Relaxed structures: amorphous Si33B26H22N19 at 2.500 g/cm³

A learned potential made each cell by melting and quenching, and DFT then relaxed it at 0 K.

A cell of the glass, at a fixed density (B31H26N23Si39), relaxed in r2SCAN+rVV10:
119
Lattice="10.5717 0 0 0 10.5717 0 0 0 10.5717" pbc="T T T"
B 2.843 5.404 0.213
Si 7.672 0.97 0.299
B 4.185 6.578 0.459
B 2.551 7.114 0.462
Si 4.715 0.024 0.668
N 3.257 0.986 0.721
Si 9.124 4.866 0.849
H 0.446 5.777 0.972
N 6.072 1.112 1.054
H 1.536 3.535 1.239
N 1.13 9.771 1.181
B 1.586 5.92 1.275
N 9.392 8.299 1.287
Si 10.449 1.832 1.447
Si 4.391 4.573 1.412
Si 6.824 4.946 1.379
H 6.605 7.856 1.354
N 8.961 0.787 1.557
B 2.292 4.376 1.629
B 3.742 7.888 1.645
Si 8.582 6.85 1.796
N 4.399 9.318 1.828
Si 2.221 0.254 1.97
B 4.793 6.566 2.138
B 6.528 6.878 2.087
Si 0.419 8.496 2.123
B 1.995 7.297 2.166
B 5.943 1.79 2.302
N 1.147 1.443 2.504
Si 9.77 3.743 2.648
B 2.134 5.674 2.995
B 3.175 4.107 3.066
Si 8.77 10.566 3.098
Si 6.76 3.434 3.205
B 3.402 7.122 3.184
N 5.231 1.024 3.393
B 4.026 5.504 3.378
Si 4.383 9.927 3.444
N 2.75 10.299 3.586
N 8.41 3.246 3.673
Si 9.285 6.087 3.844
Si 1.579 2.159 3.997
N 3.131 2.902 3.994
Si 7.103 6.996 3.986
H 9.464 1.082 4.137
N 0.304 3.338 4.137
H 7.773 8.344 4.119
Si 6.687 0.222 4.246
H 3.569 7.769 4.19
Si 10.347 9.248 4.232
Si 0.757 5.192 4.417
H 4.62 5.527 4.409
Si 4.559 2.173 4.661
N 5.818 3.348 4.702
Si 9.421 2.522 4.819
N 5.496 9.57 4.759
Si 1.552 0.036 4.883
H 6.981 1.164 5.346
Si 9.81 7.385 5.607
H 8.195 10.009 5.667
H 2.239 5.092 5.798
N 4.402 1.161 6.125
Si 5.654 4.41 6.091
Si 6.284 6.648 6.116
H 8.016 4.508 6.223
H 2.074 10.185 6.188
H 0.374 4.526 6.273
H 4.169 4.566 6.253
Si 5.063 10.059 6.379
B 9.417 2.453 6.739
B 8.049 7.287 6.919
H 3.288 2.94 6.997
Si 7.981 9.27 6.95
B 8.582 3.935 7.103
B 10.366 3.884 7.098
H 10.066 9.866 7.097
B 3.696 1.842 7.219
Si 2.739 5.607 7.176
N 3.864 9.119 7.191
H 1.27 1.787 7.323
H 5.903 3.624 7.308
Si 0.855 6.992 7.3
Si 4.351 7.367 7.314
H 6.988 1.884 7.434
H 1.026 8.455 7.354
N 6.393 9.751 7.476
B 9.415 6.493 7.59
B 0.304 2.357 7.695
B 8.003 2.388 7.79
B 9.458 1.419 8.136
H 8.334 10.347 8.11
B 9.572 10.297 8.135
B 9.542 4.797 8.299
N 3.431 1.239 8.487
H 1.536 8.966 8.582
Si 3.502 10.075 8.609
B 0.384 3.829 8.743
B 8.029 3.865 8.779
B 10.219 6.511 8.91
Si 8.158 7.246 8.959
N 1.955 9.749 9.081
Si 2.295 4.336 9.2
Si 6.242 9.198 9.184
B 10.374 2.282 9.379
Si 5.354 6.849 9.385
B 8.553 2.267 9.472
H 5.239 3.643 9.543
N 9.991 9.702 9.466
Si 6.348 4.669 9.556
N 4.776 9.856 9.726
B 9.482 3.808 9.782
Si 2.68 2.005 9.924
H 7.836 6.119 9.861
H 0.115 6.532 9.98
H 2.061 7.693 10.133
Si 0.808 10.288 10.17
Si 8.813 8.913 10.348
N 7.414 9.912 10.266
N 0.729 1.53 10.352

A cell of the glass, at a fixed density (B30H26N22Si39), relaxed in r2SCAN+rVV10:
117
Lattice="10.5223 0 0 0 10.5223 0 0 0 10.5223" pbc="T T T"
Si 8.842 1.647 0.054
N 1.654 5.468 0.121
N 1.65 0.145 0.246
Si 5.382 9.695 0.545
Si 7.867 6.621 0.734
N 8.47 8.204 0.732
H 6.819 3.178 0.828
N 2.046 7.912 0.769
H 1.207 3.125 0.968
N 3.75 2.076 1.072
Si 8.165 3.77 1.059
B 2.586 5.152 1.218
Si 5.323 5.296 1.355
N 3.769 5.971 1.404
B 1.45 0.28 1.806
N 6.494 6.508 1.809
Si 4.233 0.591 1.884
B 3.717 3.243 1.925
H 0.727 9.774 1.883
H 0.742 1.227 1.992
Si 2.966 7.262 2.139
H 6.824 0.971 2.2
N 2.494 3.998 2.19
Si 8.582 9.083 2.227
Si 8.318 0.944 2.267
Si 5.863 8.086 2.273
H 0.227 2.927 2.405
N 5.011 3.86 2.371
N 2.717 0.208 2.604
N 10.031 8.448 2.814
H 5.164 0.72 3.014
B 8.556 4.012 3.003
N 1.74 6.381 2.967
N 4.258 8.033 3.007
B 0.624 9.376 3.091
N 7.193 8.697 3.194
H 1.661 8.841 3.339
B 10.177 3.246 3.385
Si 0.127 6.984 3.433
Si 1.951 4.778 3.647
B 9.736 5.261 3.587
B 8.733 2.367 3.654
Si 5.705 3.194 3.741
H 1.797 2.32 3.823
Si 2.491 1.05 4.092
N 0.318 4.339 4.195
B 7.497 3.55 4.344
B 8.269 5.112 4.405
H 7.589 6.086 4.424
B 4.059 8.482 4.37
Si 0.135 0.116 4.595
Si 4.666 1.479 4.748
B 9.838 1.869 4.835
H 5.039 8.982 4.85
Si 7.491 8.95 4.905
N 2.781 4.511 5.149
B 8.067 2.08 5.239
H 3.794 4.611 5.169
B 10.013 4.917 5.422
Si 6.683 0.531 5.462
H 5.77 6.084 5.482
Si 0.928 7.552 5.514
B 2.836 8.131 5.454
H 10.501 2.501 5.605
H 6.75 7.927 5.645
H 3.637 7.229 5.665
Si 9.689 8.983 5.972
Si 8.355 3.984 6.25
Si 1.63 0.714 6.364
B 0.405 5.943 6.474
Si 4.833 2.573 6.727
Si 1.985 4.955 6.651
B 5.789 5.894 6.659
Si 2.928 9.451 6.831
Si 8.46 1.595 7.149
H 3.183 6.035 7.093
B 5.307 4.345 7.326
H 7.717 9.164 7.395
Si 10.259 0.146 7.545
B 6.988 4.848 7.456
H 5.056 8.229 7.462
Si 2.721 2.38 7.568
B 4.289 5.726 7.581
Si 6.148 0.91 7.698
B 6.963 6.564 7.828
B 5.296 7.124 7.821
Si 8.397 7.887 7.823
N 1.876 3.86 7.984
Si 10.185 6.343 8.211
Si 4.126 10.472 8.441
H 0.123 2.504 8.49
Si 9.32 3.14 8.645
B 6.161 4.045 8.829
N 3.119 1.356 8.9
B 4.506 4.595 8.896
H 1.863 8.935 8.865
H 6.426 2.957 9.221
N 9.882 4.776 9.215
B 7.198 5.393 9.167
B 4.471 6.332 9.173
B 6.129 6.816 9.325
H 7.706 9.752 9.309
H 3.715 3.863 9.374
Si 1.098 4.25 9.546
N 0.268 7.268 9.588
H 3.572 6.872 9.691
Si 6.974 0.417 9.847
Si 10.478 0.104 9.914
Si 9.52 8.477 9.855
N 4.115 9.458 9.864
B 5.652 5.242 9.965
H 6.437 7.755 10.006
B 8.596 5.14 10.18
Si 2.468 9.149 10.206
Si 2.515 1.692 10.425
N 1.303 2.864 10.499
B 1.318 6.874 10.51

A cell of the glass, at a fixed density (B31H26N23Si39), relaxed in r2SCAN+rVV10:
119
Lattice="10.5717 0 0 0 10.5717 0 0 0 10.5717" pbc="T T T"
Si 6.666 5.271 0.211
Si 2.973 5.14 0.32
Si 3.74 9.984 0.288
Si 5.734 1.14 0.437
H 1.386 7.855 0.391
N 1.286 5.535 0.463
Si 1.484 9.324 0.465
Si 4.044 2.698 0.753
Si 7.673 8.799 0.753
Si 8.461 6.537 0.893
Si 4.588 8.045 1.45
Si 7.786 1.715 1.529
B 3.972 0.908 1.628
H 1.233 2.989 1.585
Si 5.333 4.278 1.729
H 10.158 0.647 1.859
B 10.429 10.05 1.942
Si 0.7 5.849 2.066
N 9.556 6.046 2.127
B 3.65 5.206 2.222
N 1.355 9.769 2.235
B 3.127 6.935 2.543
Si 7.36 10.272 2.493
N 1.631 7.171 2.645
H 9.706 9.34 2.591
H 3.14 4.228 2.696
B 1.225 3.179 2.759
Si 2.435 0.635 2.885
H 9.153 5.585 2.936
Si 6.822 3.196 3.029
B 1.247 8.492 3.059
Si 5.309 0.429 3.156
N 0.923 4.533 3.202
H 7.758 4.272 3.378
H 6.985 6.388 3.428
B 4.364 7.917 3.486
N 1.559 2.036 3.584
H 4.955 5.488 3.731
B 3.799 6.078 3.869
H 8.123 9.711 3.856
B 4.295 9.524 4.1
Si 5.792 6.776 4.228
N 3.052 10.374 4.239
B 5.969 1.959 4.302
H 9.095 7.096 4.333
H 9.652 1.189 4.44
N 0.838 8.715 4.388
H 9.255 3.58 4.488
H 5.606 4.265 4.526
H 3.856 3.289 4.661
Si 1.472 4.888 4.78
B 7.676 10.393 4.845
B 5.009 3.269 4.921
B 1.301 2.116 5.04
N 3.064 5.459 4.971
H 4.916 9.609 5.24
Si 1.786 9.965 5.23
B 8.898 0.906 5.315
B 7.245 1.536 5.33
B 8.907 4.257 5.398
H 7.671 4.391 5.414
B 1.099 7.781 5.414
Si 9.402 6.216 5.476
N 1.038 3.437 5.649
N 0.663 6.371 5.697
N 1.267 0.893 5.836
N 5.897 6.156 5.848
H 9.524 8.906 5.841
B 5.578 2.03 5.921
H 4.034 7.912 5.994
B 8.779 9.808 6.025
Si 6.507 9.607 6.175
Si 5.572 4.52 6.412
N 1.871 8.619 6.393
B 3.217 5.314 6.467
B 8.497 2.066 6.579
N 9.146 3.474 6.806
H 2.609 4.35 6.864
Si 6.328 7.447 6.917
B 3.275 7.861 6.92
B 9.291 0.55 7.019
H 4.232 4.776 7.092
B 6.8 2.037 7.197
Si 0.317 3.538 7.224
N 2.907 6.465 7.321
Si 0.589 0.763 7.436
Si 4.643 1.047 7.357
Si 8.415 6.854 7.422
Si 1.261 6.3 7.501
Si 7.977 4.578 7.624
B 8.075 10.021 7.604
B 1.331 8.833 7.773
B 6.507 0.236 7.931
B 8.015 1.145 7.985
B 6.375 3.518 8.083
N 3.64 8.645 8.138
N 0.838 2.252 8.165
N 0.501 4.97 8.191
N 0.688 7.694 8.295
N 1.484 10.161 8.305
H 8.398 9.269 8.457
Si 3.235 10.237 8.547
Si 5.087 7.979 8.755
Si 4.585 2.793 8.902
H 8.408 1.53 9.114
Si 9.738 7.72 9.107
H 8.348 4.816 9.211
B 7.405 3.996 9.463
Si 6.183 9.795 9.717
H 9.667 0.317 9.753
Si 1.21 2.512 9.831
B 2.961 3.423 9.887
Si 0.096 5.069 9.915
N 9.549 6.351 10.126
Si 8.694 2.792 10.308
N 10.282 3.421 10.273
Si 4.773 6.483 10.348
Si 9.74 9.622 10.491
H 1.123 1.219 10.558

A cell of the glass, at a fixed density (B30H26N22Si39), relaxed in r2SCAN+rVV10:
117
Lattice="10.5223 0 0 0 10.5223 0 0 0 10.5223" pbc="T T T"
Si 7.509 8.412 0.116
H 6.457 10.494 0.163
N 5.943 4.727 0.285
N 4.54 2.33 0.505
N 8.339 3.341 0.718
Si 1.147 5.768 1.046
Si 10.039 3.823 1.135
B 4.32 7.23 1.169
B 3.162 8.493 1.176
B 4.898 8.95 1.239
H 2.792 0.354 1.424
Si 10.35 0.42 1.386
Si 5.14 3.707 1.448
Si 9.513 8.72 1.356
H 7.998 5.601 1.531
Si 1.267 2.297 1.579
H 5.57 0.734 1.898
B 2.672 7.022 1.929
Si 7.527 6.912 2.035
B 3.263 10.025 2.101
N 3.861 4.59 2.199
Si 7.892 2.918 2.376
H 0.979 8.659 2.411
B 5.02 10.323 2.355
B 4.085 6.1 2.459
B 5.584 7.215 2.528
H 7.135 9.185 2.491
B 2.15 8.565 2.633
N 6.263 3.463 2.698
B 5.977 8.989 2.724
N 9.426 3.628 2.836
N 7.743 1.314 3.032
B 9.148 7.603 3
N 1.594 2.936 3.198
H 9.939 6.702 3.168
Si 9.271 0.607 3.447
Si 2.876 4.055 3.549
B 3.924 0.168 3.605
B 2.46 9.868 3.734
B 2.956 6.681 3.766
H 3.761 1.313 3.854
H 1.51 0.016 4.013
Si 0.061 3.163 4.015
H 7.925 5.588 4.031
B 4.786 6.568 3.981
B 5.433 9.957 4.012
N 2.131 5.514 4.177
B 5.49 8.179 4.242
Si 5.671 3.077 4.322
Si 6.631 0.982 4.375
B 2.446 8.317 4.417
Si 9.14 8.942 4.432
H 5.301 5.677 4.555
N 9.891 1.721 4.653
N 4.029 3.516 4.734
B 3.917 9.402 4.845
B 3.907 7.617 4.945
B 7.725 4.999 5.032
H 6.423 7.948 4.969
B 1.026 5.555 5.079
H 0.122 8.92 5.11
N 6.813 3.963 5.303
N 0.238 4.345 5.256
B 1.197 8.074 5.517
B 8.961 1.812 5.743
N 7.705 1.069 5.767
H 2.898 0.668 5.868
N 0.715 6.739 5.942
H 3.947 9.755 5.97
B 3.665 3.948 6.116
H 5.739 6.212 6.128
H 3.879 7.264 6.069
H 2.299 3.81 6.4
H 3.744 5.12 6.405
N 8.349 5.33 6.36
H 0.626 1.089 6.493
Si 9.736 4.295 6.624
Si 8.092 8.601 6.583
Si 2.032 1.177 6.933
N 9.279 2.679 6.867
Si 6.714 4.262 7.033
N 6.205 6.054 7.036
B 7.733 6.564 7.049
Si 6.918 0.753 7.3
Si 1.562 9.2 7.327
N 6.78 9.547 7.271
B 2.708 3.063 7.36
Si 4.779 3.178 7.718
Si 0.542 6.518 7.654
H 3.809 6.881 7.665
H 4.249 0.657 7.758
H 4.156 9.331 7.869
N 10.475 4.963 7.992
B 5.189 1.313 8.092
Si 9.838 9.263 8.143
Si 8.455 2.189 8.322
Si 5.318 6.874 8.308
Si 5.525 9.117 8.407
N 7.518 3.697 8.566
Si 2.51 7.22 8.583
H 4.741 4.139 8.841
N 9.988 7.481 8.786
B 2.263 3.502 8.913
Si 8.251 7.008 8.957
Si 1.79 0.602 9.291
Si 0.416 3.985 9.371
Si 9.922 0.762 9.606
Si 2.645 5.153 9.884
H 8.331 5.633 9.945
Si 5.563 1.314 10.017
Si 2.155 8.941 10.053
Si 7.452 4.284 10.162
H 6.935 1.788 10.328
Si 4.81 5.922 10.274
Si 0.306 7.571 10.41
B 5.782 9.48 10.361
Si 2.884 2.386 10.463

A cell of the glass, at a fixed density (B31H25N22Si38), relaxed in r2SCAN+rVV10:
116
Lattice="10.4856 0 0 0 10.4856 0 0 0 10.4856" pbc="T T T"
Si 0.666 4.198 0.038
H 5.357 2.664 0.232
Si 8.006 2.576 0.453
Si 9.999 7.392 0.496
N 3.195 0.625 0.582
N 1.306 2.764 0.801
B 6.688 8.998 0.917
Si 8.322 4.947 1.088
N 4.331 7.103 1.148
B 10.222 5.544 1.172
N 5.609 9.897 1.194
B 4.336 5.563 1.287
H 9.658 9.715 1.365
H 8.053 0.44 1.75
H 5.3 2.431 1.949
H 3.414 3.162 1.985
Si 6.085 4.919 1.959
B 9.689 8.713 2.028
Si 2.98 0.179 2.256
B 7.611 3.439 2.292
H 0.149 5.62 2.294
Si 7.807 8.141 2.346
N 2.502 9.008 2.292
B 3.176 5.116 2.381
Si 1.309 2.742 2.517
Si 3.497 7.647 2.552
Si 5.872 0.016 2.759
B 5.883 3.026 2.817
N 2.94 3.665 2.752
B 7.754 0.5 2.917
N 1.769 1.152 2.955
N 2.544 6.231 2.977
Si 0.894 8.762 2.997
N 4.325 0.506 3.304
B 7.308 2.175 3.388
Si 6.744 6.47 3.474
B 10.225 3.086 3.622
B 8.712 9.351 3.617
B 8.572 3.454 3.724
H 5.93 9.136 3.726
Si 4.346 3.606 3.992
Si 0.81 0.237 4.071
B 9 0.44 4.077
B 1.742 6.386 4.168
N 1.141 7.649 4.318
Si 5.109 7.92 4.258
H 10.134 5.536 4.447
H 4.255 4.971 4.514
B 9.988 1.667 4.586
B 9.852 4.406 4.651
H 5.993 0.905 5.028
Si 4.53 0.967 4.953
B 7.606 2.6 5.041
H 1.71 5.529 4.998
B 0.446 3.03 5.168
H 1.623 3.079 5.222
N 3.89 2.541 5.303
H 6.36 2.664 5.424
B 8.374 4.092 5.482
Si 7.442 5.838 5.493
B 8.626 1.283 5.61
H 3.704 6.321 5.629
Si 8.908 8.532 5.568
N 1.35 10.197 5.612
Si 0.725 8.514 5.775
N 4.063 10.355 6.158
B 10.08 1.99 6.326
Si 6.354 4.045 6.29
H 3.054 8.281 6.287
H 6.534 9.743 6.306
B 9.882 3.743 6.364
Si 5.052 8.96 6.397
B 3.074 2.859 6.475
B 8.493 2.691 6.552
B 7.941 7.185 6.736
Si 2.492 0.132 6.78
Si 8.127 10.258 6.797
Si 3.401 5.798 6.977
H 6.897 7.719 7.044
N 2.794 4.179 7.077
B 2.122 8.129 7.109
H 0.159 1.393 7.172
H 10.363 4.479 7.187
N 2.567 1.761 7.312
H 7.891 2.498 7.548
H 5.5 1.199 7.562
N 2.282 6.839 7.76
H 10.431 6.449 7.987
H 10.151 9.231 8.086
N 2.176 9.454 8.07
Si 8.997 6.66 8.306
B 2.201 3.958 8.379
Si 6.218 3.919 8.549
Si 5.053 5.853 8.51
B 2.16 2.282 8.574
Si 5.474 8.144 8.618
B 7.899 0.014 8.737
H 3.034 9.283 8.693
Si 6.092 0.927 8.898
Si 9.795 3.163 8.924
Si 0.715 9.337 9.11
Si 8.187 4.691 9.227
Si 2.14 6.766 9.449
N 2.005 4.946 9.541
Si 7.495 8.789 9.616
Si 9.351 1.036 9.659
N 8.785 7.644 9.731
N 4.173 8.76 9.676
H 3.758 3.24 9.93
N 0.435 0.293 10.02
B 6.271 2.559 9.97
N 0.933 7.886 10.01
Si 3.798 4.721 10.097
Si 1.805 1.403 10.301
Si 4.587 10.326 10.332
B 3.761 7.527 10.382

A cell of the glass, at a fixed density (B30H26N22Si39), relaxed in r2SCAN+rVV10:
117
Lattice="10.5223 0 0 0 10.5223 0 0 0 10.5223" pbc="T T T"
Si 1.838 2.209 0.054
H 8.235 6.165 0.054
B 4.304 6.512 0.141
Si 4.13 2.3 0.215
B 5.968 7.246 0.233
H 9.011 8.151 0.171
B 5.762 5.526 0.439
Si 0.64 0.294 0.488
H 10.09 3.012 0.795
B 9.178 2.246 0.911
Si 1.256 5.534 1.02
H 6.789 3.101 1.422
H 8.602 4.267 1.426
H 9.353 6.996 1.371
Si 1.325 7.857 1.444
H 5.902 5.01 1.49
B 3.049 6.714 1.495
H 5.213 0.151 1.664
H 3.195 0.407 1.721
N 4.566 2.882 1.784
B 4.143 10.189 1.885
Si 1.414 3.425 2.019
B 10.227 6.511 2.025
Si 6.44 7.869 1.994
Si 7.381 0.611 2.117
N 8.872 1.601 2.11
B 5.96 2.581 2.111
Si 4.157 8.213 2.312
H 8.748 8.995 2.306
B 0.844 10.353 2.425
B 7.596 9.28 2.512
Si 9.221 4.9 2.606
H 6.968 6.639 2.629
N 1.311 9.03 2.74
Si 3.486 3.58 2.97
H 10.367 7.04 3.089
N 6.364 1.661 3.162
N 10.459 3.597 3.298
N 0.744 0.881 3.411
Si 9.879 1.882 3.42
Si 3.069 5.84 3.474
H 6.263 5.213 3.83
Si 4.29 10.242 3.977
Si 7.565 4.651 4.211
Si 1.897 8.388 4.245
N 3.65 8.515 4.181
H 9.583 9.912 4.204
H 6.014 7.441 4.31
Si 7.294 9.36 4.399
Si 7.175 2.341 4.523
N 1.7 6.721 4.477
N 4.111 3.281 4.555
B 0.488 4.247 4.577
H 1.678 4.199 4.615
N 3.179 0.851 4.773
N 8.833 1.537 4.751
N 4.217 5.829 4.817
Si 1.477 0.561 4.937
N 5.694 9.954 4.906
B 8.773 10.454 4.9
Si 4.814 7.408 5.13
B 3.346 2.242 5.207
H 7.626 8.157 5.252
B 4.448 4.482 5.373
N 1.256 9.449 5.403
N 10.37 5.002 5.604
N 0.546 1.518 6.037
Si 0.939 6.346 6.017
B 9.6 1.34 6.192
Si 8.667 4.892 6.218
N 2.552 2.734 6.334
N 9.237 10.332 6.391
Si 6.296 2.437 6.639
Si 0.084 9.223 6.62
Si 5.671 9.618 6.615
N 10.371 7.537 6.745
N 5.178 7.945 6.707
B 1.3 2.374 6.877
B 5.173 4.189 6.902
Si 8.519 2.771 7.169
Si 3.203 4.069 7.166
H 8.039 8.419 7.392
Si 7.765 10.234 7.38
H 3.575 1.306 7.543
N 8.234 5.965 7.526
H 2.905 9.043 7.573
H 4.472 3.357 7.748
Si 4.954 0.908 7.799
Si 2.304 5.979 7.937
H 0.533 9.792 7.88
B 5.408 7.163 7.963
B 5.364 5.372 8.094
Si 9.517 6.966 8.221
B 6.944 6.075 8.331
H 1.972 0.556 8.417
B 7.918 8.555 8.63
Si 0.627 2.985 8.716
B 4.047 6.452 8.844
Si 2.468 9.729 8.826
Si 8.308 3.521 9.246
B 6.637 7.605 9.166
Si 0.541 5.389 9.278
B 8.322 10.072 9.285
Si 9.669 1.059 9.394
H 6.599 3.618 9.45
B 6.333 4.837 9.46
B 4.915 7.893 9.569
B 9.319 8.567 9.622
B 5.279 1.044 9.732
B 4.637 5.03 9.73
H 3.936 4.009 9.849
Si 0.753 8.744 9.94
H 8.962 4.597 9.975
B 7.154 6.199 10.107
N 8.331 2.104 10.249
Si 4.347 9.796 10.164
Si 7.085 0.726 10.369
